Relaxed structures from a DFT study of an O vacancy in amorphous In-Zn oxide (In:Zn = 1:3)

They can include metastable forms and reference structures, such as a clean host or a free molecule. Learned potentials proposed many of the starting structures, and made any amorphous part.

A periodic cell (In18O80Zn54, charge +2), relaxed in r2SCAN:
152
Lattice="12.3486 0 0 0 12.3486 0 0 0 12.3486" pbc="T T T"
Zn 3.17 9.341 0.007
O 6.11 6.841 0.141
O 3.529 5.188 0.186
O 7.281 10.876 0.159
In 12.316 11.607 0.191
In 5.706 1.853 0.314
In 7.083 8.742 0.342
In 11.619 2.313 0.394
O 3.238 2.485 0.541
O 1.013 7.342 0.534
O 4.529 0.011 0.599
O 7.815 1.325 0.624
O 11.489 9.824 0.624
O 0.903 0.992 0.93
O 9.043 8.065 0.908
Zn 12.248 5.833 1.244
O 0.509 3.951 1.269
Zn 4.564 6.428 1.263
Zn 4.01 3.926 1.628
O 8.052 5.066 1.556
O 3.51 8.089 1.581
Zn 9.714 4.025 1.709
Zn 9.927 9.688 1.655
O 5.708 2.914 2.146
Zn 7.077 11.191 2.123
Zn 9.052 1.052 2.201
O 10.512 2.333 2.239
Zn 1.616 8.156 2.155
Zn 9.027 6.702 2.263
O 9.041 11.383 2.27
In 1.658 2.463 2.383
Zn 4.037 12.017 2.435
O 6.705 9.163 2.466
Zn 6.7 4.432 2.747
O 10.401 5.352 2.977
O 0.334 6.819 3.123
In 4.803 8.574 3.136
O 5.085 6.001 3.21
O 5.905 12.216 3.221
O 2.677 0.794 3.336
O 1.106 9.613 3.283
O 3.202 3.659 3.367
O 11.779 12.228 3.419
Zn 6.556 1.674 3.504
O 3.905 10.417 3.545
O 10.09 9.231 3.613
Zn 1.209 11.688 3.774
Zn 11.32 1.688 3.944
Zn 10.212 11.279 3.944
O 8.377 1.536 3.951
Zn 8.098 8.982 3.956
In 12.275 4.997 4.09
O 8.263 7.049 4.076
O 0.489 2.96 4.177
In 11.91 8.47 4.218
Zn 3.775 2.104 4.457
Zn 6.497 6.36 4.527
O 7.423 4.558 4.574
Zn 3.589 5.179 4.582
Zn 9.264 5.273 4.67
Zn 5.329 11.093 4.727
Zn 2.494 9.451 4.799
O 3.946 8.078 4.993
O 5.626 2.123 5.178
O 1.718 5.236 5.34
O 6.764 9.784 5.263
O 1.778 11.13 5.576
O 10.862 4.809 5.747
Zn 8.745 1.479 5.799
O 10.747 1.538 5.811
O 9.715 11.112 5.796
Zn 1.456 3.282 5.927
O 0.816 8.498 5.882
O 2.933 2.048 6.243
Zn 5.36 8.684 6.204
In 6.61 3.678 6.28
O 4.605 4.592 6.251
O 6.478 6.947 6.399
O 10.074 7.572 6.428
Zn 5.681 0.754 6.527
Zn 1.57 6.828 6.476
Zn 7.878 10.873 6.514
O 4.605 11.515 6.52
Zn 2.768 0.103 6.575
Zn 8.19 7.69 6.671
Zn 10.227 9.444 6.886
O 7.581 0.38 7.01
O 8.606 3.171 6.985
Zn 10.884 12.293 6.983
Zn 0.873 10.273 7.053
In 10.914 3.127 7.192
Zn 10.942 6.095 7.281
Zn 3.904 3.113 7.58
In 4.967 6.146 7.677
O 8.363 9.352 7.689
O 0.736 3.344 7.777
O 11.439 10.585 7.815
O 2.92 6.462 7.886
O 4.783 8.671 8.033
O 0.283 6.46 8.053
O 1.635 12.296 8.131
O 5.28 1.733 8.17
O 6.487 4.462 8.274
Zn 4.987 10.578 8.275
O 11.053 1.331 8.459
Zn 1.68 5.039 8.629
O 10.465 4.632 8.725
O 1.53 9.35 8.707
Zn 3.076 8.183 8.856
In 8.429 4.073 8.983
Zn 0.096 8.059 9.005
In 7.125 0.823 9.082
In 0.717 1.535 9.133
O 6.573 11.136 9.316
O 3.538 3.851 9.378
Zn 8.14 9.996 9.51
Zn 4.113 1.048 9.584
O 5.416 6.323 9.728
O 3.947 11.359 9.746
Zn 10.996 10.53 9.77
O 8.568 2.126 9.869
Zn 7.172 6.97 9.857
In 1.904 11.073 9.889
Zn 5.343 4.256 10.032
Zn 10.243 0.872 10.14
O 11.128 8.615 10.241
O 9.281 11.458 10.166
O 0.005 11.81 10.407
O 2.454 1.388 10.48
O 8.414 5.642 10.491
O 1.23 5.167 10.558
In 11.416 4.685 10.663
O 8.004 8.445 10.677
O 5.77 0.996 10.751
O 0.104 2.785 10.796
O 2.96 7.99 10.823
Zn 4.829 7.565 11.057
In 2.306 3.45 11.247
Zn 9.566 7.363 11.312
In 5.518 11.277 11.279
O 6.438 3.634 11.524
Zn 8.364 2.719 11.743
Zn 2.202 6.426 11.678
O 5.124 9.332 11.876
O 11.073 6.306 11.964
Zn 11.968 8.254 11.971
O 10.539 0.563 12.117
O 10.042 3.643 12.074
Zn 7.277 5.295 12.144
O 2.062 10.899 12.08
Zn 8.804 11.983 12.135
Zn 2.692 0.554 12.345

A periodic cell (In18O80Zn54, charge +2), relaxed in HSE06:
152
Lattice="12.3486 0 0 0 12.3486 0 0 0 12.3486" pbc="T T T"
O 6.132 6.852 0.137
O 7.277 10.879 0.147
O 3.572 5.202 0.202
In 12.32 11.6 0.154
In 5.768 1.838 0.316
In 7.093 8.753 0.324
In 11.616 2.295 0.399
O 1.022 7.324 0.532
O 4.528 0.054 0.588
O 7.842 1.315 0.617
O 3.128 2.51 0.564
O 11.502 9.833 0.629
O 0.874 0.962 0.945
O 9.04 8.069 0.906
Zn 12.246 5.824 1.238
O 0.473 3.939 1.277
Zn 4.598 6.436 1.292
Zn 4.014 3.902 1.614
O 8.055 5.037 1.562
O 3.537 8.101 1.572
Zn 9.732 4.015 1.725
Zn 9.942 9.676 1.663
O 5.714 2.899 2.125
Zn 7.093 11.198 2.112
Zn 9.064 1.039 2.21
O 10.519 2.315 2.241
Zn 9.004 6.684 2.248
Zn 1.652 8.112 2.153
O 9.051 11.368 2.276
In 1.648 2.473 2.368
O 6.713 9.174 2.446
Zn 4.051 12.073 2.433
Zn 6.678 4.444 2.757
O 10.406 5.355 2.985
O 0.343 6.801 3.124
In 4.809 8.665 3.093
O 5.119 5.928 3.198
O 5.918 12.226 3.209
O 2.666 0.811 3.329
O 1.144 9.598 3.259
O 3.195 3.651 3.355
Zn 6.558 1.681 3.519
O 3.905 10.467 3.533
O 11.785 12.221 3.496
O 10.12 9.218 3.625
Zn 1.226 11.698 3.78
O 8.377 1.53 3.952
Zn 11.329 1.69 3.959
Zn 8.1 8.976 3.955
Zn 10.213 11.266 3.956
In 12.267 4.994 4.098
O 8.251 7.054 4.054
O 0.488 2.971 4.167
In 11.953 8.48 4.165
Zn 3.761 2.117 4.46
Zn 6.495 6.367 4.534
O 7.429 4.568 4.588
Zn 3.589 5.152 4.574
Zn 9.267 5.3 4.675
Zn 5.337 11.114 4.721
Zn 2.51 9.461 4.778
O 3.978 8.104 4.92
O 5.624 2.148 5.184
O 6.76 9.792 5.25
O 1.714 5.232 5.33
O 1.783 11.112 5.586
Zn 8.744 1.495 5.801
O 10.739 1.55 5.827
O 10.868 4.809 5.755
O 9.7 11.109 5.804
Zn 1.447 3.279 5.923
O 0.796 8.478 5.857
O 2.928 2.05 6.244
Zn 5.342 8.685 6.188
In 6.615 3.699 6.279
O 4.608 4.592 6.26
O 6.442 6.947 6.409
Zn 5.674 0.788 6.539
Zn 1.549 6.811 6.475
O 9.995 7.542 6.525
Zn 7.863 10.896 6.507
O 4.616 11.541 6.512
Zn 2.76 0.099 6.579
Zn 8.128 7.71 6.751
Zn 10.188 9.435 6.886
O 7.568 0.401 7.019
O 8.601 3.187 6.988
Zn 0.863 10.223 7.033
Zn 10.887 12.285 6.979
In 10.911 3.125 7.2
Zn 10.93 6.079 7.305
Zn 3.907 3.115 7.58
In 4.954 6.133 7.683
O 8.324 9.39 7.699
O 0.725 3.342 7.774
O 11.439 10.559 7.794
O 2.921 6.465 7.878
O 4.764 8.705 8.009
O 0.279 6.461 8.055
O 1.644 12.327 8.144
O 5.27 1.74 8.191
O 6.495 4.463 8.271
Zn 4.984 10.601 8.277
O 11.064 1.326 8.456
Zn 1.672 5.048 8.643
O 10.463 4.604 8.746
O 1.539 9.354 8.709
Zn 3.087 8.184 8.856
In 8.427 4.06 8.979
Zn 0.113 8.058 9.013
In 7.102 0.837 9.08
In 0.714 1.55 9.126
O 6.563 11.162 9.331
O 3.532 3.85 9.387
Zn 8.117 10.008 9.525
Zn 4.107 1.048 9.606
O 5.418 6.332 9.714
Zn 11.006 10.512 9.752
O 3.942 11.367 9.755
O 8.556 2.115 9.855
Zn 7.181 6.943 9.874
In 1.902 11.088 9.866
Zn 5.341 4.26 10.036
Zn 10.246 0.854 10.126
O 9.299 11.437 10.169
O 11.144 8.603 10.251
O 0.007 11.794 10.391
O 2.44 1.4 10.48
O 8.415 5.616 10.487
O 1.223 5.152 10.572
In 11.409 4.668 10.681
O 8.001 8.437 10.672
O 5.774 0.999 10.759
O 0.095 2.777 10.797
O 2.973 7.965 10.82
Zn 4.837 7.553 11.075
In 2.28 3.439 11.238
Zn 9.578 7.373 11.304
In 5.51 11.287 11.282
O 6.445 3.624 11.524
Zn 8.388 2.708 11.731
Zn 2.223 6.402 11.694
O 5.134 9.343 11.866
O 11.073 6.298 11.956
Zn 11.978 8.255 11.989
O 2.064 10.901 12.049
O 10.549 0.557 12.103
O 10.054 3.632 12.083
Zn 8.812 11.976 12.117
Zn 7.282 5.282 12.154
Zn 2.674 0.567 12.344
Zn 3.173 9.34 12.316

A periodic cell (In18O80Zn54), relaxed in r2SCAN:
152
Lattice="12.3486 0 0 0 12.3486 0 0 0 12.3486" pbc="T T T"
Zn 2.705 0.562 0.006
O 7.341 10.889 0.076
In 12.325 11.582 0.129
O 6.034 6.867 0.24
In 5.803 1.845 0.283
O 3.521 5.237 0.286
In 7.099 8.727 0.344
In 11.638 2.291 0.414
O 4.569 0.064 0.547
O 7.908 1.4 0.527
O 1.012 7.404 0.477
O 3.135 2.508 0.606
O 11.468 9.816 0.579
O 0.9 0.937 0.948
O 8.995 7.95 1.055
Zn 12.326 5.854 1.194
O 0.454 3.971 1.359
Zn 4.505 6.561 1.429
Zn 4.033 3.936 1.65
O 8.037 5.08 1.57
O 3.408 8.18 1.595
Zn 9.935 9.625 1.642
Zn 9.697 4.024 1.739
Zn 7.125 11.251 2.033
O 5.715 2.884 2.107
Zn 1.466 8.197 2.15
Zn 9.048 1.096 2.166
O 10.547 2.314 2.243
O 9.077 11.446 2.195
In 1.662 2.436 2.381
O 6.642 9.307 2.389
Zn 4.071 12.005 2.389
Zn 8.953 6.629 2.559
Zn 6.637 4.465 2.713
In 4.505 9.457 2.818
O 0.152 6.793 3.082
O 5.005 5.755 3.2
O 5.945 12.291 3.163
O 2.703 0.705 3.321
O 10.192 5.158 3.264
O 3.203 3.544 3.379
O 1.013 9.547 3.392
Zn 6.598 1.754 3.493
O 11.807 12.229 3.459
O 10.038 9.286 3.568
Zn 1.204 11.611 3.781
O 8.426 1.686 3.924
Zn 11.34 1.68 3.948
Zn 8.003 9.129 3.878
Zn 10.222 11.27 3.895
In 12.194 4.958 4.088
O 0.509 2.937 4.186
O 8.101 7.248 4.224
Zn 6.355 6.45 4.419
In 11.734 8.332 4.396
Zn 3.779 2.006 4.453
O 7.315 4.604 4.542
Zn 3.584 5.063 4.564
O 4.072 8.509 4.654
Zn 5.429 11.229 4.695
Zn 2.352 9.265 4.905
Zn 9.221 4.55 4.953
O 5.623 2.1 5.156
O 6.796 9.968 5.237
O 1.706 5.223 5.281
O 1.854 11.085 5.558
Zn 8.79 1.502 5.786
O 10.791 1.598 5.826
O 9.708 11.227 5.76
Zn 1.515 3.286 5.902
O 10.976 4.772 5.883
O 0.897 8.437 5.936
O 10.422 7.771 6.036
Zn 5.398 8.752 6.053
O 2.96 2.029 6.246
In 6.512 3.716 6.234
O 4.518 4.578 6.297
O 6.315 7.012 6.273
Zn 8.31 7.506 6.379
O 4.631 11.549 6.442
Zn 1.472 6.703 6.525
Zn 2.799 0.096 6.561
Zn 5.717 0.782 6.55
Zn 7.919 10.891 6.567
O 8.632 3.34 6.69
Zn 10.219 9.508 6.821
Zn 10.927 12.328 6.935
O 7.623 0.438 7.003
Zn 0.918 10.29 7.066
In 11.116 3.129 7.259
Zn 10.697 6.209 7.333
Zn 3.887 3.115 7.641
O 8.41 9.28 7.598
In 4.986 6.204 7.666
O 11.474 10.63 7.743
O 0.901 3.303 7.819
O 8.752 6.306 7.882
O 2.898 6.422 7.904
O 4.683 8.708 7.862
O 0.163 6.403 8.043
O 1.693 12.265 8.126
O 5.265 1.704 8.175
O 6.448 4.322 8.249
Zn 5.025 10.558 8.213
O 11.139 1.312 8.456
Zn 1.655 5.034 8.671
O 1.55 9.334 8.701
In 8.497 4.289 8.76
O 10.589 4.403 8.848
Zn 3.084 8.163 8.823
Zn 0.087 8.043 8.923
In 7.186 0.824 9.074
In 0.77 1.469 9.21
O 6.626 11.098 9.233
O 3.592 3.882 9.449
Zn 7.654 6.963 9.393
Zn 8.197 9.918 9.469
Zn 4.158 1.02 9.591
O 5.724 6.412 9.623
O 8.582 2.236 9.748
Zn 11.027 10.617 9.692
O 4.001 11.332 9.71
In 1.962 11.029 9.877
Zn 5.441 4.325 9.99
Zn 10.185 0.973 10.087
O 9.278 11.513 10.052
O 11.224 8.739 10.154
O 0.085 11.841 10.365
O 2.526 1.379 10.5
O 1.244 5.191 10.597
O 8.417 5.54 10.644
O 5.848 0.963 10.723
In 11.444 4.654 10.72
O 8.041 8.391 10.698
O 3.106 7.919 10.773
O 0.197 2.771 10.857
Zn 5.023 7.546 10.967
In 5.571 11.254 11.227
In 2.363 3.477 11.256
O 6.397 3.643 11.549
Zn 8.367 2.886 11.61
Zn 9.385 7.109 11.553
Zn 2.269 6.447 11.699
Zn 11.91 8.245 11.871
O 5.151 9.337 11.854
O 10.582 0.565 12.03
O 11.099 6.319 11.974
O 2.087 10.875 12.05
O 10.092 3.639 12.131
Zn 8.847 12.02 12.08
Zn 7.169 5.353 12.17
Zn 3.177 9.281 12.262

A periodic cell (In18O80Zn54), relaxed in HSE06:
152
Lattice="12.3486 0 0 0 12.3486 0 0 0 12.3486" pbc="T T T"
Zn 2.692 0.577 0.007
O 7.339 10.888 0.072
In 12.329 11.581 0.1
O 6.044 6.878 0.239
In 5.847 1.834 0.282
O 3.538 5.245 0.299
In 7.103 8.732 0.336
In 11.632 2.278 0.414
O 4.57 0.1 0.536
O 7.926 1.393 0.519
O 1.006 7.388 0.487
O 3.059 2.529 0.61
O 11.469 9.832 0.573
O 0.875 0.919 0.958
O 8.987 7.949 1.056
Zn 12.317 5.847 1.195
O 0.421 3.962 1.371
Zn 4.511 6.567 1.433
Zn 4.025 3.913 1.635
O 8.037 5.067 1.573
O 3.411 8.187 1.59
Zn 9.947 9.616 1.649
Zn 9.704 4.011 1.745
Zn 7.121 11.244 2.03
O 5.715 2.877 2.09
Zn 9.054 1.082 2.172
O 10.548 2.299 2.24
Zn 1.474 8.182 2.155
O 9.071 11.434 2.204
In 1.645 2.444 2.375
O 6.639 9.303 2.377
Zn 4.076 12.021 2.378
Zn 8.938 6.615 2.566
Zn 6.626 4.462 2.713
In 4.506 9.462 2.799
O 0.138 6.781 3.101
O 5.012 5.757 3.201
O 5.945 12.29 3.166
O 2.694 0.714 3.306
O 10.191 5.143 3.274
O 3.191 3.544 3.367
O 1.009 9.537 3.39
Zn 6.587 1.748 3.503
O 11.803 12.232 3.527
O 10.054 9.28 3.574
Zn 1.207 11.614 3.782
O 8.418 1.692 3.92
Zn 7.996 9.122 3.869
Zn 10.22 11.259 3.902
Zn 11.34 1.689 3.962
In 12.185 4.956 4.099
O 0.505 2.95 4.179
O 8.098 7.25 4.231
Zn 3.764 2.014 4.447
Zn 6.358 6.445 4.434
In 11.744 8.328 4.397
O 7.307 4.606 4.541
Zn 3.581 5.056 4.553
O 4.085 8.543 4.641
Zn 5.425 11.213 4.692
Zn 2.353 9.277 4.893
Zn 9.22 4.53 4.955
O 5.615 2.121 5.158
O 6.799 9.968 5.237
O 1.703 5.225 5.275
O 1.855 11.088 5.563
Zn 8.784 1.513 5.785
O 10.78 1.625 5.844
O 9.698 11.246 5.769
Zn 1.511 3.291 5.899
O 10.982 4.762 5.892
O 0.908 8.431 5.924
O 10.437 7.789 6.034
Zn 5.393 8.75 6.058
O 2.956 2.035 6.24
In 6.508 3.731 6.227
O 4.522 4.585 6.3
O 6.301 7.008 6.286
Zn 8.304 7.519 6.398
O 4.639 11.566 6.439
Zn 1.478 6.699 6.527
Zn 2.795 0.098 6.565
Zn 5.705 0.805 6.551
Zn 7.912 10.904 6.563
O 8.611 3.355 6.68
Zn 10.207 9.527 6.814
Zn 10.937 12.336 6.928
O 7.606 0.453 7.005
Zn 0.925 10.261 7.056
In 11.13 3.134 7.276
Zn 10.703 6.219 7.311
Zn 3.888 3.117 7.639
O 8.408 9.291 7.597
In 4.982 6.195 7.668
O 11.49 10.631 7.725
O 0.899 3.302 7.82
O 8.761 6.303 7.884
O 2.906 6.425 7.906
O 4.691 8.732 7.867
O 0.165 6.404 8.04
O 1.719 12.291 8.148
O 5.249 1.705 8.187
O 6.456 4.311 8.244
Zn 5.026 10.58 8.219
O 11.155 1.313 8.458
In 8.499 4.292 8.743
Zn 1.646 5.042 8.68
O 1.575 9.342 8.702
Zn 3.106 8.165 8.828
O 10.581 4.379 8.866
Zn 0.12 8.043 8.926
In 7.154 0.847 9.061
In 0.768 1.468 9.219
O 6.631 11.124 9.239
Zn 7.651 6.95 9.401
O 3.589 3.875 9.458
Zn 8.191 9.924 9.473
Zn 4.152 1.014 9.611
O 5.718 6.407 9.608
O 8.57 2.222 9.729
Zn 11.053 10.603 9.678
O 4.005 11.335 9.727
In 1.97 11.037 9.868
Zn 5.444 4.315 9.984
Zn 10.174 0.955 10.067
O 9.308 11.482 10.061
O 11.26 8.734 10.155
O 0.1 11.839 10.354
O 2.517 1.391 10.504
O 1.238 5.18 10.607
O 8.408 5.527 10.642
O 5.853 0.964 10.726
In 11.439 4.639 10.729
O 8.038 8.385 10.696
O 3.117 7.904 10.777
O 0.191 2.768 10.861
Zn 5.033 7.539 10.971
In 2.345 3.47 11.242
In 5.577 11.263 11.229
O 6.402 3.634 11.549
Zn 8.379 2.878 11.59
Zn 9.375 7.092 11.561
Zn 2.274 6.438 11.711
O 5.164 9.347 11.84
Zn 11.909 8.245 11.885
O 10.592 0.562 12.017
O 11.096 6.308 11.964
O 2.088 10.875 12.03
O 10.097 3.629 12.131
Zn 8.856 12.008 12.067
Zn 7.162 5.345 12.177
Zn 3.191 9.284 12.246

A periodic cell (In18O80Zn54), relaxed in r2SCAN:
152
Lattice="12.3486 0 0 0 12.3486 0 0 0 12.3486" pbc="T T T"
Zn 2.7 0.557 0.011
Zn 3.239 9.277 0.016
O 7.321 10.866 0.093
O 3.465 5.192 0.234
O 6.031 6.84 0.213
In 12.319 11.58 0.17
In 5.771 1.808 0.296
In 11.614 2.289 0.413
In 7.088 8.709 0.364
O 7.883 1.374 0.522
O 1.055 7.445 0.476
O 11.376 9.838 0.513
O 3.172 2.495 0.602
O 4.541 12.337 0.578
O 0.893 0.951 0.944
O 8.988 7.945 1.071
Zn 0.021 5.886 1.208
O 0.457 3.986 1.316
Zn 4.465 6.494 1.311
Zn 4.058 3.915 1.645
O 8.035 5.108 1.583
Zn 9.701 4.075 1.72
O 3.476 8.164 1.704
Zn 9.908 9.64 1.657
O 5.725 2.841 2.125
Zn 7.047 11.21 2.055
Zn 9.034 1.091 2.155
O 10.494 2.363 2.228
Zn 1.518 8.258 2.153
O 9.008 11.437 2.192
In 1.648 2.488 2.358
O 6.641 9.261 2.425
Zn 3.993 11.991 2.406
Zn 8.967 6.652 2.587
Zn 6.653 4.421 2.704
O 0.194 6.827 3.076
O 5.011 5.748 3.167
O 0.853 9.672 3.246
O 5.849 12.21 3.179
O 2.627 0.761 3.301
O 10.204 5.186 3.273
In 4.797 8.556 3.337
O 11.664 12.319 3.336
O 3.204 3.552 3.366
Zn 6.57 1.642 3.501
O 10.028 9.313 3.582
O 3.793 10.422 3.626
Zn 1.072 11.835 3.731
O 8.403 1.607 3.937
Zn 11.28 1.762 3.941
Zn 8.029 9.141 3.91
Zn 10.152 11.309 3.898
In 12.201 5.018 4.114
O 0.486 2.984 4.17
O 8.15 7.25 4.292
Zn 3.758 2.004 4.445
In 11.79 8.406 4.362
O 7.322 4.582 4.539
Zn 6.411 6.396 4.463
Zn 3.601 5.035 4.563
Zn 2.303 9.69 4.648
Zn 5.302 11.127 4.726
Zn 9.231 4.563 4.963
O 5.606 2.076 5.148
O 1.731 5.251 5.278
O 6.803 9.979 5.269
O 1.576 11.317 5.557
Zn 8.801 1.478 5.799
O 10.805 1.604 5.834
O 1.166 8.537 5.762
O 9.713 11.257 5.783
Zn 1.499 3.313 5.893
O 10.982 4.775 5.891
O 10.567 7.82 6.035
Zn 5.479 8.641 6.005
O 2.942 2.06 6.235
In 6.525 3.666 6.235
O 4.541 4.548 6.287
O 6.38 6.931 6.343
Zn 8.368 7.512 6.394
Zn 5.685 0.745 6.533
Zn 1.578 6.801 6.469
O 4.54 11.564 6.489
Zn 2.733 0.139 6.578
Zn 7.918 10.906 6.589
O 8.646 3.337 6.684
Zn 10.237 9.539 6.819
Zn 10.982 12.329 6.938
O 7.597 0.45 7.01
Zn 0.939 10.25 7.049
In 11.132 3.125 7.273
Zn 10.746 6.218 7.318
Zn 3.87 3.099 7.649
O 8.435 9.272 7.593
In 5.005 6.129 7.687
O 4.666 8.728 7.744
O 0.905 3.307 7.817
O 11.504 10.631 7.764
O 8.817 6.317 7.883
O 2.932 6.417 7.895
O 0.23 6.454 7.945
O 5.236 1.678 8.173
Zn 5.002 10.564 8.193
O 1.75 12.281 8.211
O 6.47 4.286 8.258
O 11.147 1.306 8.475
Zn 1.634 5.051 8.624
O 1.57 9.316 8.677
In 8.524 4.292 8.76
Zn 3.124 8.164 8.8
O 10.619 4.415 8.853
Zn 0.099 8.028 8.927
In 7.137 0.843 9.074
O 6.62 11.096 9.22
In 0.766 1.453 9.261
O 3.614 3.893 9.445
Zn 7.688 6.967 9.387
Zn 8.195 9.916 9.472
Zn 4.114 0.964 9.569
O 5.759 6.41 9.616
O 8.567 2.225 9.744
Zn 11.038 10.595 9.714
O 3.996 11.281 9.739
In 1.958 10.974 9.917
Zn 5.462 4.287 10.001
Zn 10.154 0.944 10.084
O 9.29 11.475 10.079
O 11.242 8.709 10.154
O 0.096 11.818 10.4
O 2.533 1.396 10.531
O 1.235 5.208 10.555
O 8.442 5.545 10.638
O 5.802 0.947 10.735
In 11.446 4.657 10.741
O 8.048 8.389 10.705
O 3.124 7.953 10.765
O 0.207 2.783 10.876
Zn 5.04 7.556 10.934
In 5.572 11.23 11.229
In 2.379 3.498 11.255
Zn 8.357 2.85 11.618
O 6.4 3.628 11.572
Zn 2.248 6.477 11.632
Zn 9.402 7.124 11.564
Zn 11.921 8.255 11.889
O 5.166 9.31 11.855
O 10.567 0.566 12.036
O 11.117 6.327 12.003
O 10.074 3.643 12.116
O 2.086 10.837 12.1
Zn 8.846 11.982 12.112
Zn 7.198 5.342 12.161

A periodic cell (In18O80Zn54), relaxed in HSE06:
152
Lattice="12.3486 0 0 0 12.3486 0 0 0 12.3486" pbc="T T T"
Zn 2.689 0.577 0.02
O 7.322 10.865 0.083
In 12.326 11.578 0.132
O 3.481 5.194 0.238
O 6.039 6.849 0.213
In 5.822 1.791 0.294
In 11.611 2.276 0.415
In 7.091 8.713 0.355
O 7.905 1.367 0.512
O 1.047 7.428 0.482
O 11.391 9.85 0.521
O 4.542 0.023 0.576
O 3.082 2.519 0.625
O 0.865 0.929 0.96
O 8.978 7.942 1.072
Zn 0.006 5.881 1.207
O 0.417 3.98 1.337
Zn 4.47 6.499 1.316
Zn 4.051 3.892 1.638
O 8.034 5.09 1.581
Zn 9.707 4.061 1.725
O 3.478 8.172 1.698
Zn 9.922 9.629 1.662
Zn 7.055 11.205 2.047
O 5.724 2.829 2.103
Zn 9.043 1.076 2.161
O 10.497 2.346 2.225
Zn 1.518 8.241 2.152
O 9.013 11.427 2.193
In 1.63 2.499 2.356
O 6.641 9.261 2.41
Zn 4.004 12.019 2.412
Zn 8.948 6.633 2.593
Zn 6.642 4.418 2.703
O 0.171 6.812 3.09
O 5.016 5.736 3.153
O 5.859 12.211 3.175
O 2.619 0.775 3.295
O 10.198 5.169 3.283
In 4.796 8.579 3.319
O 0.853 9.647 3.254
O 3.189 3.557 3.36
O 11.665 12.322 3.415
Zn 6.564 1.642 3.511
O 10.036 9.307 3.587
O 3.796 10.432 3.613
Zn 1.082 11.853 3.753
O 8.398 1.609 3.934
Zn 8.02 9.13 3.903
Zn 10.152 11.295 3.905
Zn 11.275 1.772 3.957
In 12.189 5.011 4.12
O 0.481 2.994 4.168
O 8.143 7.25 4.3
Zn 3.743 2.023 4.445
In 11.795 8.397 4.357
O 7.31 4.585 4.534
Zn 6.403 6.398 4.469
Zn 3.595 5.04 4.55
Zn 2.303 9.692 4.637
Zn 5.303 11.124 4.718
Zn 9.226 4.546 4.968
O 5.6 2.095 5.15
O 1.724 5.255 5.269
O 6.801 9.978 5.266
O 1.592 11.305 5.572
Zn 8.792 1.488 5.801
O 1.17 8.523 5.754
O 9.703 11.274 5.792
O 10.79 1.633 5.856
Zn 1.499 3.323 5.892
O 10.987 4.766 5.899
O 10.587 7.84 6.028
Zn 5.473 8.638 6.008
O 2.936 2.066 6.231
In 6.517 3.687 6.224
O 4.54 4.554 6.287
O 6.362 6.924 6.354
Zn 8.346 7.519 6.414
Zn 5.675 0.773 6.54
Zn 1.578 6.79 6.473
O 4.554 11.581 6.481
Zn 2.734 0.14 6.585
Zn 7.91 10.917 6.582
O 8.619 3.354 6.671
Zn 10.224 9.555 6.809
Zn 10.993 12.337 6.932
O 7.582 0.462 7.015
Zn 0.937 10.188 7.02
In 11.151 3.131 7.29
Zn 10.752 6.234 7.289
Zn 3.869 3.101 7.649
O 8.432 9.28 7.589
In 4.998 6.119 7.688
O 4.67 8.751 7.745
O 11.525 10.63 7.737
O 0.905 3.316 7.818
O 8.826 6.313 7.884
O 2.938 6.422 7.897
O 0.228 6.456 7.952
O 5.222 1.681 8.19
O 6.475 4.28 8.25
Zn 5.006 10.584 8.193
O 1.812 12.341 8.251
O 11.173 1.308 8.476
Zn 1.629 5.061 8.638
In 8.524 4.294 8.739
O 1.593 9.328 8.677
Zn 3.144 8.168 8.803
O 10.606 4.385 8.872
Zn 0.134 8.03 8.936
In 7.11 0.856 9.066
O 6.626 11.115 9.225
In 0.772 1.464 9.278
Zn 7.683 6.951 9.394
O 3.61 3.893 9.453
Zn 8.192 9.919 9.474
Zn 4.098 0.952 9.582
O 5.751 6.406 9.602
O 8.556 2.209 9.725
Zn 11.065 10.589 9.691
O 4.005 11.277 9.753
In 1.969 10.986 9.902
Zn 5.464 4.275 9.993
Zn 10.148 0.931 10.061
O 9.319 11.451 10.078
O 11.278 8.714 10.154
O 0.114 11.819 10.383
O 2.531 1.422 10.549
O 1.229 5.197 10.569
O 8.428 5.528 10.635
O 5.807 0.942 10.738
In 11.442 4.643 10.748
O 8.045 8.381 10.702
O 3.136 7.936 10.768
O 0.203 2.784 10.885
Zn 5.049 7.548 10.938
In 5.577 11.236 11.229
In 2.373 3.502 11.254
Zn 8.37 2.845 11.595
O 6.403 3.614 11.569
Zn 2.252 6.469 11.645
Zn 9.386 7.101 11.573
O 5.179 9.32 11.844
Zn 11.917 8.257 11.9
O 10.58 0.562 12.018
O 11.111 6.318 11.988
O 10.082 3.632 12.116
O 2.09 10.839 12.075
Zn 8.858 11.972 12.095
Zn 7.185 5.332 12.167
Zn 3.249 9.278 12.343
